Relaxed structures from a DFT study of interstitial C near the interface of SiO2 on 4H-SiC(1-100)

They can include metastable forms and reference structures, such as a clean host or a free molecule. Learned potentials proposed many of the starting structures, and made any amorphous part.

A periodic cell (C81H4O69Si112, charge +2), relaxed in r2SCAN:
266
Lattice="12.3112 0 0 0 10.0772 0 -0.1149 0.7693 25.09" pbc="T T T"
Si 7.624 5.189 0.182
Si 4.523 5.307 0.163
C 7.758 7.094 0.189
C 1.484 7.201 0.233
C 4.59 7.218 0.162
H 3.024 10.051 0.161
Si 10.746 5.168 0.342
Si 1.476 5.312 0.293
C 10.739 7.06 0.374
C 6.069 4.606 1.045
Si 6.155 7.801 1.035
Si 6.086 2.721 1.118
Si 12.289 2.674 1.135
Si 3.022 2.809 1.106
C 9.149 4.567 1.126
Si 3.044 7.788 1.121
C 6.155 9.684 1.144
Si 9.177 2.723 1.207
C 12.298 4.559 1.163
C 3.028 4.7 1.174
Si 9.205 7.787 1.184
Si 12.277 7.784 1.174
C 3.032 9.656 1.187
C 9.182 9.681 1.165
C 12.227 9.662 1.177
Si 1.488 0.223 2.021
Si 4.582 0.232 2.002
C 1.52 2.114 2.017
C 4.543 2.13 1.993
Si 7.652 0.219 2.066
Si 10.715 0.213 2.071
C 7.623 2.114 2.052
C 10.736 2.107 2.054
C 6.137 7.147 2.844
Si 6.097 5.248 2.857
Si 9.17 5.242 2.9
Si 12.275 5.23 2.929
Si 3.033 5.28 2.93
C 9.195 7.139 2.943
C 12.277 7.13 2.939
C 3.04 7.167 2.915
Si 1.502 2.738 3.792
Si 4.558 2.741 3.776
Si 7.634 2.739 3.802
Si 10.731 2.736 3.807
C 1.5 4.627 3.833
C 4.572 4.632 3.796
C 7.629 4.625 3.79
C 10.718 4.622 3.805
Si 1.502 7.778 3.809
Si 4.59 7.783 3.765
Si 7.648 7.767 3.792
Si 10.737 7.764 3.817
C 1.489 9.666 3.811
C 4.58 9.671 3.795
C 7.65 9.655 3.832
C 10.726 9.652 3.839
Si 3.034 0.216 4.678
Si 6.106 0.219 4.688
Si 9.187 0.215 4.697
Si 12.27 0.218 4.697
C 3.03 2.112 4.687
C 6.096 2.112 4.678
C 9.186 2.111 4.692
C 12.269 2.115 4.696
Si 1.489 5.262 5.596
Si 4.569 5.261 5.563
Si 7.634 5.261 5.561
Si 10.719 5.261 5.572
C 1.496 7.155 5.605
C 4.578 7.157 5.568
C 7.645 7.152 5.583
C 10.732 7.151 5.603
Si 3.026 2.742 6.445
Si 6.101 2.738 6.433
Si 9.178 2.747 6.447
Si 12.26 2.747 6.453
C 3.032 4.631 6.489
C 6.097 4.625 6.457
C 9.181 4.632 6.463
C 12.248 4.634 6.49
Si 3.04 7.775 6.469
Si 6.11 7.778 6.46
Si 9.188 7.778 6.462
Si 12.266 7.779 6.485
C 3.029 9.663 6.476
C 6.106 9.665 6.479
C 9.189 9.666 6.473
C 12.268 9.669 6.491
Si 10.72 0.228 7.34
C 1.479 2.118 7.347
C 4.563 2.108 7.316
C 7.645 2.114 7.327
Si 4.563 10.29 7.348
Si 7.654 10.298 7.338
C 10.723 2.127 7.362
Si 1.498 10.3 7.358
Si 6.094 5.26 8.216
Si 9.171 5.273 8.228
C 6.115 7.152 8.248
Si 3.031 5.262 8.264
Si 12.235 5.271 8.259
C 3.039 7.154 8.276
C 9.189 7.16 8.253
C 12.26 7.162 8.293
Si 4.575 2.738 9.052
Si 7.636 2.747 9.076
Si 1.476 2.753 9.091
Si 10.675 2.781 9.115
C 1.461 4.637 9.149
C 7.629 4.631 9.084
Si 4.593 7.758 9.15
Si 7.656 7.781 9.129
C 4.563 9.644 9.148
C 7.669 9.666 9.12
C 10.709 9.675 9.124
C 4.577 4.625 9.164
C 10.686 4.661 9.196
Si 1.5 7.779 9.159
Si 10.709 7.788 9.155
C 1.485 9.67 9.176
C 3.033 2.08 9.915
C 6.095 2.095 9.919
C 9.166 2.123 9.999
C 12.239 2.146 10.028
Si 3.039 10.264 10.049
Si 6.126 10.29 9.954
Si 9.194 10.316 10.015
Si 12.222 10.323 9.962
Si 7.613 5.271 10.826
Si 1.447 5.272 10.912
C 7.678 7.16 10.92
Si 4.615 5.231 10.973
Si 10.656 5.332 10.991
C 4.638 7.13 10.956
C 1.518 7.181 10.973
C 10.713 7.229 10.992
Si 3.035 2.719 11.609
Si 6.068 2.717 11.643
C 2.977 4.569 11.745
C 6.206 9.669 11.713
Si 9.137 2.736 11.76
Si 12.05 2.872 11.795
C 6.174 4.575 11.839
C 9.074 4.613 11.785
Si -0.027 7.809 11.839
Si 6.181 7.795 11.822
C 9.232 9.727 11.821
C -0.055 9.761 11.81
C 12.196 4.705 11.906
Si 3.116 7.673 11.874
Si 9.161 7.849 11.87
C 3.164 9.579 11.937
C 1.31 1.875 12.091
C 0.95 0.598 12.258
C 4.544 2.091 12.538
C 7.565 2.133 12.595
Si 4.755 10.298 12.612
C 10.643 2.138 12.727
Si 7.668 10.352 12.654
Si 10.685 10.347 12.845
O 8.632 4.978 13.16
O 3.274 6.817 13.293
O 12.215 7.128 13.326
Si 7.089 4.452 13.523
Si 2.928 5.224 13.473
O 6.376 7.517 13.455
O 8.966 7.6 13.5
Si 2.3 10.266 13.491
Si 0.001 5.523 13.631
H 10.599 2.607 13.721
O 7.282 2.834 13.846
O 1.473 5.125 14.149
H 4.767 9.917 14.055
Si 4.016 2.55 14.228
O 7.615 9.753 14.168
O 2.663 1.553 14.293
O 3.794 4.165 14.342
Si 7.644 8.119 14.339
O 1.839 9.065 14.377
O 10.919 9.791 14.358
O 6.401 5.002 14.84
O 11.34 5.13 14.847
O 4.81 2.142 15.538
O 7.6 7.835 15.919
Si 1.738 8.604 15.938
Si 11.19 9.349 15.933
O 2.748 7.342 16.043
O 0.15 8.328 16.1
O 11.135 3.075 16.426
Si 11.472 4.663 16.41
Si 6.25 5.048 16.462
O 9.883 8.709 16.577
O 5.223 6.282 16.671
O 11.607 0.574 16.756
O 2.279 9.848 16.832
O 7.769 5.147 16.924
Si 4.455 2.749 17.013
O 0.664 4.845 17.025
Si 4.054 7.305 17.043
O 3.132 3.687 17.069
O 4.627 8.847 17.133
O 5.689 3.753 17.274
O 10.386 5.453 17.291
Si 8.453 8.336 17.252
Si 11.792 1.993 17.447
O 1.045 2.34 17.666
Si 1.693 3.825 17.796
Si 3.624 9.992 17.768
O 4.248 1.404 17.89
Si 8.922 5.485 17.986
O 7.737 9.602 18.005
O 8.637 7.08 18.292
O 3.369 6.933 18.452
O 11.11 2.113 18.891
O 8.848 4.338 19.132
O 1.903 4.269 19.33
O 3.228 9.508 19.252
Si 8.049 10.186 19.533
O 9.627 9.76 19.585
Si 3.397 7.954 19.714
O 7.924 1.766 19.8
Si 8.59 3.231 20.325
O 4.885 7.789 20.268
O 11.732 8.133 20.327
Si 11.339 2.14 20.502
O 7.076 9.318 20.544
O 2.128 7.591 20.599
Si 10.71 9.352 20.72
Si 1.267 4.313 20.826
O 0.272 3.047 20.967
O 0.425 5.701 20.996
O 11.573 10.697 21.016
O 9.969 2.792 21.054
Si 0.619 7.309 21.094
Si 6.188 8.076 21.164
O 7 6.677 21.278
O 7.843 4.164 21.458
O 2.477 4.156 21.922
O 9.709 8.964 21.921
Si 7.857 5.631 22.184
O 9.293 6.416 22.379
O 0.579 7.869 22.598
O 5.557 8.348 22.621
Si 9.406 7.9 23.065
O 2.929 8.951 23.098
Si 2.753 4.526 23.472
Si 1.392 8.792 23.631
Si 4.462 8.948 23.623
O 4.097 5.445 23.746
O 7.337 5.458 23.722
O 0.757 10.308 23.666
O 4.929 10.524 23.733
O 7.627 0.92 23.844
O 10.481 0.894 23.87
O 1.461 5.434 23.887
O 8.024 8.257 23.893
H 10.694 5.51 24.028
O 10.668 8.165 24.053
Si 6.149 1.145 24.533
Si 11.974 1.053 24.539
Si 9.055 1.229 24.578
O 2.86 3.282 24.555
O -0.097 2.673 24.75
O 5.944 2.755 24.732
O 9.066 2.852 24.798

A periodic cell (C81H4O69Si112), relaxed in r2SCAN:
266
Lattice="12.3112 0 0 0 10.0772 0 -0.1149 0.7693 25.09" pbc="T T T"
C 4.605 7.183 0.141
Si 7.633 5.158 0.185
Si 4.531 5.27 0.154
C 7.77 7.062 0.183
C 1.487 7.168 0.215
H 3.033 10.018 0.153
Si 10.753 5.132 0.342
Si 1.48 5.277 0.287
C 10.748 7.025 0.363
C 6.077 4.569 1.037
Si 6.166 7.765 1.033
Si 12.296 2.638 1.139
Si 6.096 2.684 1.118
Si 3.028 2.773 1.094
C 9.157 4.532 1.124
Si 3.053 7.751 1.11
C 6.167 9.647 1.141
Si 9.184 2.687 1.212
C -0.006 4.524 1.159
C 3.035 4.666 1.162
Si 12.284 7.748 1.172
Si 9.216 7.751 1.182
C 3.042 9.62 1.178
C 9.191 9.645 1.162
C 12.234 9.626 1.173
Si 1.498 0.185 2.021
Si 4.591 0.195 2.002
C 1.53 2.077 2.008
C 4.55 2.093 1.983
Si 7.663 0.181 2.073
Si 10.723 0.176 2.078
C 7.63 2.078 2.051
C 10.744 2.071 2.055
C 6.148 7.109 2.835
Si 3.043 5.241 2.928
Si 6.107 5.21 2.86
Si 9.18 5.204 2.906
Si 12.283 5.191 2.933
C 3.05 7.129 2.9
C 9.205 7.101 2.934
C 12.285 7.092 2.931
Si 1.512 2.698 3.796
Si 4.566 2.702 3.779
Si 7.644 2.699 3.811
Si 10.739 2.695 3.817
C 1.51 4.587 3.825
C 4.582 4.593 3.789
C 7.639 4.587 3.788
C 10.726 4.582 3.803
Si 1.511 7.739 3.81
Si 4.601 7.745 3.764
Si 7.66 7.728 3.798
Si 10.745 7.724 3.823
C 1.497 9.627 3.802
C 4.593 9.633 3.785
C 7.664 9.616 3.83
C 10.732 9.613 3.835
Si 3.045 0.176 4.678
Si 6.119 0.179 4.693
Si 9.198 0.174 4.717
Si 12.276 0.176 4.703
C 3.041 2.073 4.681
C 6.105 2.074 4.678
C 9.192 2.072 4.693
C 12.28 2.074 4.693
Si 1.499 5.218 5.601
Si 4.581 5.22 5.568
Si 7.648 5.219 5.573
Si 10.729 5.217 5.583
C 1.504 7.113 5.594
C 4.592 7.117 5.555
C 7.659 7.111 5.58
C 10.738 7.108 5.596
Si 3.034 2.698 6.455
Si 6.11 2.697 6.45
Si 9.194 2.699 6.463
Si 12.27 2.699 6.469
C 3.044 4.589 6.48
C 6.109 4.586 6.456
C 9.193 4.589 6.467
C 12.26 4.588 6.484
Si 3.052 7.735 6.466
Si 6.123 7.738 6.465
Si 9.2 7.736 6.481
Si 12.272 7.735 6.489
C 3.041 9.623 6.457
C 6.123 9.626 6.467
C 9.204 9.623 6.489
C 12.271 9.623 6.477
C 1.495 2.072 7.346
C 4.572 2.073 7.325
C 7.654 2.073 7.336
Si 1.498 10.255 7.349
Si 4.579 10.253 7.339
C 10.728 2.081 7.358
Si 7.664 10.256 7.359
Si 10.742 10.258 7.379
Si 6.108 5.218 8.228
Si 9.193 5.225 8.25
C 6.129 7.111 8.243
Si 3.041 5.215 8.268
Si 12.249 5.218 8.27
C 3.052 7.109 8.254
C 9.202 7.116 8.263
C 12.263 7.111 8.277
Si 1.48 2.687 9.122
Si 4.567 2.699 9.086
Si 7.652 2.7 9.104
Si 10.72 2.709 9.137
C 1.477 4.577 9.134
C 7.643 4.589 9.09
Si 1.506 7.734 9.137
Si 4.6 7.728 9.141
Si 7.666 7.742 9.146
C 1.491 9.621 9.12
C 4.583 9.61 9.105
C 7.674 9.627 9.138
C 4.592 4.591 9.162
C 10.707 4.605 9.198
Si 10.725 7.742 9.184
C 10.749 9.626 9.163
C 6.099 2.06 9.934
C 3.041 2.047 9.96
C 9.182 2.075 10.008
C 12.244 2.087 10.016
Si 3.038 10.226 9.978
Si 6.115 10.254 9.974
Si 9.218 10.266 10.039
Si -0.021 10.263 10.058
Si 7.634 5.228 10.841
Si 1.469 5.21 10.902
C 1.514 7.099 10.909
C 4.625 7.121 10.948
C 7.672 7.126 10.934
Si 4.62 5.21 10.979
Si 10.707 5.256 11.016
C 10.725 7.162 11.015
Si 3.014 2.674 11.707
Si 6.079 2.668 11.674
C 3.012 4.554 11.738
C 6.115 9.658 11.742
Si 9.204 2.676 11.787
Si 12.244 2.701 11.806
C 6.187 4.543 11.842
C 9.104 4.56 11.787
Si 3.055 7.691 11.803
Si 0.017 7.768 11.821
Si 6.156 7.788 11.821
C 2.939 9.608 11.765
C 9.248 9.683 11.834
C 12.247 4.609 11.904
Si 9.17 7.811 11.884
C 0.139 9.651 11.886
C 1.586 10.233 12.339
C 1.47 1.907 12.432
C 4.571 2.067 12.61
C 7.602 2.112 12.605
Si 4.55 10.25 12.616
C 10.732 2.059 12.697
Si 7.647 10.325 12.655
Si 10.821 10.26 12.813
O 8.656 4.954 13.159
O 3.193 6.864 13.253
O 0.011 7.068 13.313
Si 2.954 5.247 13.443
Si 7.11 4.448 13.524
O 6.351 7.49 13.453
O 8.936 7.566 13.519
Si 0.069 5.459 13.602
H 10.716 2.505 13.701
Si 1.761 1.008 13.948
O 7.295 2.829 13.854
H 4.539 9.758 14.015
O 1.528 5.055 14.181
O 7.577 9.731 14.173
Si 4.219 2.673 14.304
O 3.953 4.299 14.3
Si 7.611 8.103 14.332
O 10.809 9.726 14.374
O 2.941 1.743 14.755
O 6.461 5.057 14.845
O 11.348 5.139 14.806
O 1.068 10.206 15.077
O 5.087 2.458 15.64
O 2.685 7.987 15.783
O 7.529 7.841 15.927
Si 11.085 9.38 15.95
Si 1.53 9.083 16.168
O 0.058 8.414 16.336
O 10.97 3.151 16.427
Si 11.348 4.729 16.375
Si 6.093 5.323 16.406
O 5.076 6.613 16.355
O 9.802 8.672 16.579
O 11.3 0.639 16.822
Si 3.981 7.719 16.776
O 2.962 3.757 16.926
Si 4.401 3.004 17.019
O 7.565 5.32 17.024
O 4.622 9.217 17.024
O 0.506 4.911 17.076
O 10.221 5.526 17.202
Si 8.382 8.357 17.249
Si 11.627 2.061 17.428
O 5.404 4.21 17.387
O 2.157 9.981 17.369
O 0.894 2.383 17.577
Si 1.569 3.852 17.726
Si 3.679 10.238 17.915
O 4.211 1.688 17.958
Si 8.805 5.558 17.992
O 7.686 9.647 17.99
O 3.31 7.279 18.19
O 8.573 7.151 18.357
O 11.033 2.227 18.911
O 8.792 4.368 19.114
O 1.875 4.219 19.279
O 3.639 9.665 19.43
Si 7.996 10.202 19.517
Si 3.481 8.049 19.61
O 9.577 9.797 19.599
O 7.874 1.784 19.795
O 4.906 7.566 20.18
Si 8.543 3.252 20.304
O 11.742 8.201 20.288
O 2.143 7.733 20.432
Si 11.287 2.204 20.508
O 7.013 9.306 20.502
Si 10.69 9.389 20.701
Si 1.265 4.336 20.779
O 0.501 5.771 20.902
O 11.531 0.675 21.001
O 0.213 3.121 20.984
Si 0.67 7.384 20.996
O 9.909 2.828 21.074
Si 6.159 8.024 21.095
O 7.038 6.681 21.275
O 7.792 4.164 21.449
O 2.467 4.159 21.89
O 9.721 8.941 21.909
Si 7.86 5.62 22.184
O 9.309 6.384 22.377
O 0.637 7.869 22.528
O 5.494 8.317 22.532
Si 9.419 7.874 23.053
O 2.933 8.952 23.1
Si 2.747 4.504 23.451
Si 1.398 8.77 23.618
Si 4.47 8.917 23.603
O 4.095 5.416 23.73
O 7.341 5.441 23.719
O 0.754 10.282 23.655
O 4.96 10.484 23.72
O 7.642 0.887 23.84
O 10.486 0.861 23.867
O 1.456 5.407 23.874
O 8.033 8.223 23.88
H 10.7 5.474 24.027
O 10.688 8.128 24.038
Si 11.977 1.021 24.543
Si 6.166 1.109 24.536
O 2.859 3.257 24.532
Si 9.064 1.196 24.584
O -0.096 2.64 24.747
O 5.956 2.719 24.727
O 9.075 2.819 24.799

A periodic cell (C81H4O69Si112, charge -1, net moment 1 μB), relaxed in r2SCAN:
266
Lattice="12.3112 0 0 0 10.0772 0 -0.1149 0.7693 25.09" pbc="T T T"
Si 7.619 5.176 0.185
Si 4.512 5.297 0.164
C 7.753 7.08 0.181
C 1.47 7.19 0.224
C 4.582 7.209 0.152
H 3.008 10.04 0.152
Si 1.462 5.299 0.292
Si 10.735 5.154 0.351
C 10.732 7.047 0.375
C 6.058 4.595 1.035
Si 6.146 7.789 1.034
Si 6.074 2.71 1.117
Si 12.274 2.659 1.136
Si 3.008 2.796 1.102
C 9.138 4.553 1.125
Si 3.032 7.776 1.121
C 6.143 9.672 1.137
Si 9.162 2.708 1.207
C 12.287 4.546 1.161
C 3.016 4.69 1.166
Si 9.194 7.773 1.186
Si 12.265 7.77 1.181
C 3.018 9.645 1.177
C 12.211 9.648 1.172
C 9.167 9.667 1.158
Si 1.475 0.209 2.023
Si 4.567 0.219 2.002
C 1.507 2.101 2.006
C 4.53 2.118 1.982
C 7.607 2.103 2.043
C 10.72 2.094 2.047
Si 7.637 0.206 2.07
Si 10.698 0.199 2.075
C 6.122 7.135 2.832
Si 6.082 5.237 2.86
Si 9.153 5.228 2.908
Si 12.259 5.215 2.937
Si 3.017 5.267 2.932
C 9.177 7.125 2.934
C 12.26 7.117 2.935
C 3.024 7.155 2.904
Si 1.485 2.723 3.796
Si 4.541 2.728 3.779
Si 7.616 2.724 3.806
Si 10.711 2.72 3.813
C 1.484 4.613 3.825
C 4.556 4.62 3.786
C 7.612 4.613 3.784
C 10.699 4.608 3.799
Si 10.716 7.75 3.824
Si 1.484 7.765 3.815
Si 4.573 7.771 3.768
Si 7.631 7.755 3.799
C 7.633 9.642 3.822
C 10.702 9.639 3.829
C 1.469 9.653 3.798
C 4.564 9.659 3.78
Si 3.017 0.204 4.679
Si 6.089 0.206 4.692
Si 9.165 0.201 4.71
Si 12.246 0.203 4.699
C 3.014 2.1 4.675
C 6.078 2.1 4.67
C 9.161 2.098 4.681
C 12.251 2.1 4.682
Si 1.468 5.246 5.603
Si 4.549 5.248 5.569
Si 7.615 5.247 5.572
Si 10.697 5.244 5.583
C 1.473 7.141 5.592
C 4.559 7.144 5.552
C 7.622 7.139 5.574
C 10.704 7.136 5.592
Si 6.078 2.726 6.445
Si 3.002 2.726 6.453
Si 9.157 2.727 6.456
Si 12.236 2.726 6.461
C 3.013 4.617 6.476
C 6.077 4.615 6.45
C 9.157 4.617 6.458
C 12.227 4.616 6.476
Si 3.019 7.764 6.47
Si 6.087 7.767 6.467
Si 9.162 7.765 6.477
Si 12.238 7.764 6.488
C 3.008 9.652 6.45
C 6.086 9.654 6.461
C 9.162 9.652 6.473
C 12.237 9.652 6.466
C 1.46 2.102 7.33
C 4.543 2.103 7.311
C 7.617 2.102 7.328
C 10.69 2.11 7.335
Si 1.465 10.285 7.346
Si 4.541 10.283 7.344
Si 7.624 10.285 7.356
Si 10.699 10.288 7.361
Si 6.068 5.25 8.228
Si 9.153 5.254 8.245
C 6.087 7.142 8.238
Si 3.005 5.246 8.271
Si 12.214 5.248 8.266
C 3.015 7.139 8.251
C 9.157 7.144 8.25
C 12.226 7.14 8.265
Si 1.44 2.715 9.115
Si 4.532 2.73 9.077
Si 7.608 2.729 9.103
Si 10.68 2.739 9.119
C 1.44 4.609 9.127
C 7.603 4.618 9.082
Si 1.467 7.769 9.135
Si 4.559 7.763 9.149
Si 7.622 7.773 9.142
C 4.537 9.642 9.105
C 1.452 9.652 9.106
C 7.627 9.658 9.129
C 10.696 9.655 9.125
C 4.557 4.625 9.158
C 10.668 4.634 9.18
Si 10.684 7.774 9.165
C 3.011 2.081 9.919
C 6.056 2.091 9.935
C 9.142 2.104 9.983
C 12.193 2.116 9.98
Si 2.985 10.264 9.999
Si 6.066 10.284 9.979
Si 9.176 10.296 10.021
Si 12.235 10.294 10.023
Si 7.592 5.258 10.836
Si 1.433 5.246 10.902
C 1.47 7.137 10.901
C 7.626 7.159 10.925
Si 4.576 5.247 10.986
Si 10.672 5.284 11
C 4.578 7.162 10.954
C 10.682 7.19 10.982
Si 2.947 2.701 11.673
Si 6.013 2.691 11.69
C 2.974 4.593 11.733
C 6.055 9.693 11.747
Si 9.166 2.701 11.762
Si 12.23 2.726 11.787
C 6.151 4.57 11.843
C 9.068 4.587 11.764
Si -0.035 7.814 11.796
Si 2.996 7.758 11.815
Si 6.111 7.825 11.828
C 0.058 9.695 11.814
C 2.855 9.666 11.792
C 9.204 9.714 11.812
C 12.207 4.64 11.887
Si 9.139 7.844 11.853
C 1.455 10.358 12.245
C 1.444 1.916 12.342
C 4.486 2.112 12.607
C 7.563 2.131 12.582
Si 4.474 10.3 12.644
Si 7.603 10.348 12.639
C 10.692 2.096 12.664
Si 10.799 10.304 12.774
O 8.635 4.975 13.141
O 3.154 6.915 13.247
O 12.248 7.093 13.281
Si 2.928 5.3 13.44
Si 7.096 4.45 13.511
O 6.348 7.508 13.459
O 8.939 7.585 13.486
Si 0.034 5.489 13.581
H 10.69 2.53 13.673
O 7.298 2.839 13.842
Si 1.523 1.008 14.003
H 4.577 9.827 14.039
O 1.495 5.113 14.158
O 7.573 9.747 14.16
Si 4.025 2.719 14.287
O 3.934 4.374 14.307
Si 7.626 8.121 14.313
O 10.831 9.748 14.335
O 2.083 9.629 14.649
O 2.656 1.993 14.749
O 11.362 5.148 14.829
O 6.486 5.032 14.861
O 4.993 2.372 15.53
O 7.643 7.846 15.909
Si 11.219 9.368 15.87
O 2.802 7.5 15.972
O 0.221 8.412 16.038
Si 1.807 8.803 15.967
O 11.128 3.119 16.444
Si 11.49 4.699 16.379
Si 6.267 5.128 16.46
O 5.265 6.395 16.634
O 9.956 8.691 16.605
O 11.564 0.599 16.747
Si 4.507 2.854 16.996
O 0.671 4.881 17.029
O 7.785 5.197 16.952
Si 4.09 7.434 16.963
O 3.164 3.771 17.07
O 4.681 8.97 17.109
Si 8.506 8.347 17.22
O 2.223 9.786 17.221
O 10.414 5.487 17.29
Si 11.809 2.012 17.409
O 5.686 3.901 17.373
O 1.061 2.37 17.632
Si 1.712 3.852 17.752
O 4.278 1.502 17.869
Si 3.697 10.067 17.852
Si 8.954 5.523 17.981
O 7.777 9.616 17.983
O 8.672 7.115 18.308
O 3.405 7.064 18.387
O 11.154 2.119 18.881
O 8.882 4.365 19.136
O 1.918 4.263 19.312
O 3.564 9.594 19.401
Si 8.048 10.192 19.507
O 9.627 9.796 19.61
Si 3.483 7.996 19.701
O 7.922 1.778 19.787
Si 8.606 3.24 20.299
O 4.908 7.614 20.329
O 11.743 8.16 20.307
Si 11.358 2.153 20.482
O 2.142 7.696 20.523
O 7.058 9.312 20.508
Si 10.721 9.371 20.717
Si 1.285 4.329 20.795
O 9.978 2.788 21.036
O 0.269 3.082 20.975
O 0.481 5.741 20.955
Si 0.659 7.352 21.042
O 11.587 10.714 21.026
Si 6.206 8.057 21.162
O 7.069 6.696 21.306
O 7.863 4.16 21.454
O 2.482 4.164 21.911
O 9.731 8.945 21.917
Si 7.895 5.618 22.192
O 9.338 6.39 22.395
O 0.606 7.873 22.562
O 5.575 8.375 22.616
Si 9.43 7.884 23.065
O 2.929 8.949 23.097
Si 2.743 4.524 23.466
Si 1.389 8.784 23.627
Si 4.463 8.944 23.62
O 4.086 5.443 23.739
O 7.355 5.441 23.72
O 0.748 10.299 23.662
O 4.914 10.526 23.731
O 7.615 0.907 23.838
O 10.467 0.88 23.866
O 1.447 5.427 23.879
O 8.043 8.237 23.884
H 10.687 5.497 24.038
O 10.69 8.152 24.053
Si 11.96 1.038 24.541
Si 6.139 1.136 24.536
O 2.849 3.277 24.542
Si 9.042 1.215 24.58
O -0.114 2.659 24.744
O 5.936 2.747 24.723
O 9.052 2.838 24.793
